Relaxed surfaces of YIr2B2C (I4/mmm)

Miller indices refer to the conventional cell with roughly a = 3.8 Å, c = 10.3 Å. A slab's termination, or an adsorbate's site, needn't be the most stable one. Unless it was free, the lattice is the bulk crystal's, which may come from another functional.

A (112) slab (10 B, 5 C, 10 Ir and 5 Y atoms), relaxed in r2SCAN:
30
Lattice="5.3486 0 0 0 5.8863 0 0 0 26.1949" pbc="T T F"
B 0 3.184 8.043
Ir 1.386 1.654 8.329
Ir 3.963 1.654 8.329
C 0 4.581 8.377
Y 2.674 4.458 8.541
B 0 0.057 8.982
B 2.674 2.116 10.032
Ir 1.333 0.484 10.694
Ir 4.015 0.484 10.694
Y 0 3.396 10.802
C 2.674 3.431 10.757
B 2.674 4.788 11.427
B 0 0.894 12.41
C 0 2.241 13.097
Y 2.674 2.241 13.097
Ir 1.332 5.184 13.097
Ir 4.016 5.184 13.097
B 0 3.589 13.785
B 2.674 5.581 14.768
Y 0 1.087 15.392
C 2.674 1.051 15.438
Ir 1.333 3.998 15.501
Ir 4.015 3.998 15.501
B 2.674 2.367 16.162
B 0 4.425 17.213
Y 2.674 0.025 17.654
C 0 5.788 17.817
Ir 1.386 2.828 17.866
Ir 3.963 2.828 17.866
B 0 1.298 18.152

A (110) slab (20 B, 10 C, 20 Ir and 10 Y atoms), relaxed in r2SCAN:
60
Lattice="5.3486 0 0 0 10.4874 0 0 0 28.6716" pbc="T T F"
Ir 1.337 2.622 7.753
Ir 4.011 2.622 7.753
C 2.674 0.001 9.026
B 2.674 1.481 8.959
B 0 3.762 8.959
C 0 5.242 9.026
Y 0 0.111 9.151
Y 2.674 5.133 9.151
B 0 6.638 9.302
B 2.674 9.093 9.302
Ir 1.337 7.866 10.263
Ir 4.011 7.866 10.263
Ir 1.337 2.622 10.359
Ir 4.011 2.622 10.359
B 2.674 6.735 11.639
B 0 8.996 11.639
C 0 0.008 11.662
Y 2.674 0.091 11.743
B 0 1.518 11.718
B 2.674 3.726 11.718
Y 0 5.153 11.743
C 2.674 5.236 11.662
Ir 1.337 2.622 13.043
Ir 4.011 2.622 13.043
Ir 1.337 7.866 12.953
Ir 4.011 7.866 12.953
Y 0 0 14.336
C 2.674 0 14.336
C 0 5.244 14.336
Y 2.674 5.244 14.336
B 0 6.753 14.283
B 2.674 8.978 14.283
B 2.674 1.509 14.389
B 0 3.735 14.389
Ir 1.337 7.866 15.629
Ir 4.011 7.866 15.629
Ir 1.337 2.622 15.719
Ir 4.011 2.622 15.719
Y 0 5.335 16.928
Y 2.674 10.396 16.928
B 0 1.492 17.033
B 2.674 3.752 17.033
C 2.674 5.252 17.009
B 2.674 6.762 16.954
B 0 8.969 16.954
C 0 10.479 17.009
Ir 1.337 7.866 18.313
Ir 4.011 7.866 18.313
Ir 1.337 2.622 18.409
Ir 4.011 2.622 18.409
B 2.674 1.394 19.37
B 0 3.85 19.37
Y 2.674 5.355 19.521
Y 0 10.376 19.521
C 0 5.245 19.646
C 2.674 10.486 19.646
B 0 6.725 19.713
B 2.674 9.006 19.713
Ir 1.337 7.866 20.919
Ir 4.011 7.866 20.919

A (114) slab (24 B, 12 C, 24 Ir and 12 Y atoms), relaxed in r2SCAN:
72
Lattice="5.3486 0 0 0 14.9806 0 0 0 26.5332" pbc="T T F"
Y 0 0.03 8.058
B 2.674 1.464 8.438
Ir 1.258 2.932 8.522
Ir 4.091 2.932 8.522
Ir 1.408 10.315 8.56
Ir 3.941 10.315 8.56
B 2.674 4.439 8.71
B 0 11.806 8.737
C 2.674 0.031 8.763
B 0 8.916 9.017
C 0 13.077 9.444
C 2.674 5.58 9.563
Y 0 5.586 9.695
Y 2.674 12.84 9.712
B 0 2.706 10.275
B 2.674 10.151 10.321
Ir 1.34 0.866 10.36
Ir 4.009 0.866 10.36
Ir 1.354 8.349 10.45
Ir 3.995 8.349 10.45
B 2.674 6.638 10.614
B 0 14.084 10.604
Y 2.674 3.641 11.385
C 0 3.678 11.413
Y 0 11.023 11.407
C 2.674 11.059 11.523
B 2.674 0.653 12.211
B 0 8.209 12.207
Ir 1.336 6.467 12.334
Ir 4.013 6.467 12.334
Ir 1.334 13.93 12.288
Ir 4.015 13.93 12.288
B 0 4.741 12.485
B 2.674 12.205 12.514
Y 0 1.775 13.23
C 2.674 1.763 13.218
Y 2.674 9.238 13.303
C 0 9.25 13.316
B 2.674 6.272 14.048
B 0 13.789 14.019
Ir 1.338 4.545 14.199
Ir 4.01 4.545 14.199
Ir 1.34 12.064 14.245
Ir 4.008 12.064 14.245
B 2.674 2.804 14.327
B 0 10.36 14.322
C 0 14.935 15.011
C 2.674 7.335 15.121
Y 0 7.372 15.148
Y 2.674 14.971 15.126
B 0 4.375 15.919
B 2.674 11.909 15.93
Ir 1.321 2.664 16.083
Ir 4.028 2.664 16.083
B 0 0.862 16.213
Ir 1.334 10.147 16.173
Ir 4.014 10.147 16.173
B 2.674 8.307 16.258
Y 2.674 5.427 16.838
Y 0 13.154 16.822
C 0 5.433 16.97
C 2.674 12.916 17.089
B 2.674 2.097 17.516
B 0 6.574 17.823
C 0 10.982 17.77
B 2.674 14.187 17.796
Ir 1.267 0.698 17.973
Ir 4.082 0.698 17.973
Ir 1.416 8.081 18.012
Ir 3.932 8.081 18.012
B 0 9.549 18.095
Y 2.674 10.983 18.475

A (213) slab (28 B, 14 C, 28 Ir and 14 Y atoms), relaxed in r2SCAN:
84
Lattice="8.457 0 0 -1.6914 11.6505 0 0 0 25.9578" pbc="T T F"
Y 0.19 0.121 8.053
Ir 0.753 3.085 8.05
B 2.367 1.797 8.205
B 1.676 7.636 8.176
Ir -0.067 8.845 8.185
C 2.522 0.392 8.527
C 1.75 6.238 8.479
Ir 3.386 3.487 8.81
Ir 2.621 9.326 8.804
B 0.824 10.605 8.999
B 1.699 4.896 9.096
B 7.586 2.485 9.324
Y 4.915 0.883 9.4
Y 4.192 6.718 9.366
B 6.726 8.305 9.445
Ir 5.069 9.703 9.417
Ir 5.86 3.814 9.477
C 7.542 1.128 9.944
C 6.669 6.94 9.975
Ir -0.026 4.23 10.29
Ir -0.872 10.056 10.358
B 6.756 5.56 10.552
B 5.914 11.424 10.615
Y 0.767 7.265 10.716
Y 1.68 1.597 10.831
B 4.253 3.175 10.79
B 3.334 9.014 10.817
Ir 1.678 10.396 11.05
Ir 2.532 4.587 11.071
C 4.218 1.852 11.519
C 3.401 7.678 11.493
Ir 5.074 4.945 11.81
Ir 4.227 10.769 11.8
B 4.221 0.467 12.141
B 3.391 6.307 12.139
Y 6.769 2.267 12.231
B 0.81 3.938 12.295
Y 5.888 8.063 12.257
B -0.01 9.76 12.342
Ir 7.6 5.327 12.597
Ir 6.752 11.17 12.612
C 0.848 2.598 13
C -0.002 8.384 12.957
Ir 0.859 11.462 13.346
Ir 1.703 5.655 13.361
B 0.856 1.222 13.616
Y 3.415 2.919 13.701
B 0.036 7.044 13.663
Y 2.534 8.715 13.727
B 5.911 4.675 13.819
B 5.081 10.515 13.817
Ir 4.228 6.037 14.147
Ir 5.076 0.213 14.158
C 5.085 9.13 14.438
C 5.902 3.304 14.465
Ir 7.624 0.586 14.908
Ir 6.771 6.395 14.887
B 5.969 1.968 15.14
Y -0.834 9.385 15.126
Y 0.079 3.717 15.241
B 5.05 7.807 15.168
B 1.697 11.208 15.343
B 2.546 5.422 15.406
Ir 1.718 0.926 15.6
Ir 0.872 6.751 15.668
C 2.634 4.042 15.983
C 1.761 9.854 16.014
Ir 4.233 1.279 16.54
B 2.576 2.677 16.513
Ir 3.443 7.168 16.48
Y 5.111 4.264 16.591
B 1.716 8.497 16.634
Y 4.387 10.099 16.558
B -0.853 6.086 16.862
B 0.022 0.377 16.959
Ir 5.917 7.495 17.148
Ir 6.682 1.656 17.154
C 6.78 10.59 17.431
C 7.553 4.744 17.479
Ir 0.912 2.137 17.773
B 7.627 3.346 17.781
B 6.936 9.184 17.753
Ir 0.093 7.896 17.907
Y 0.656 10.861 17.905
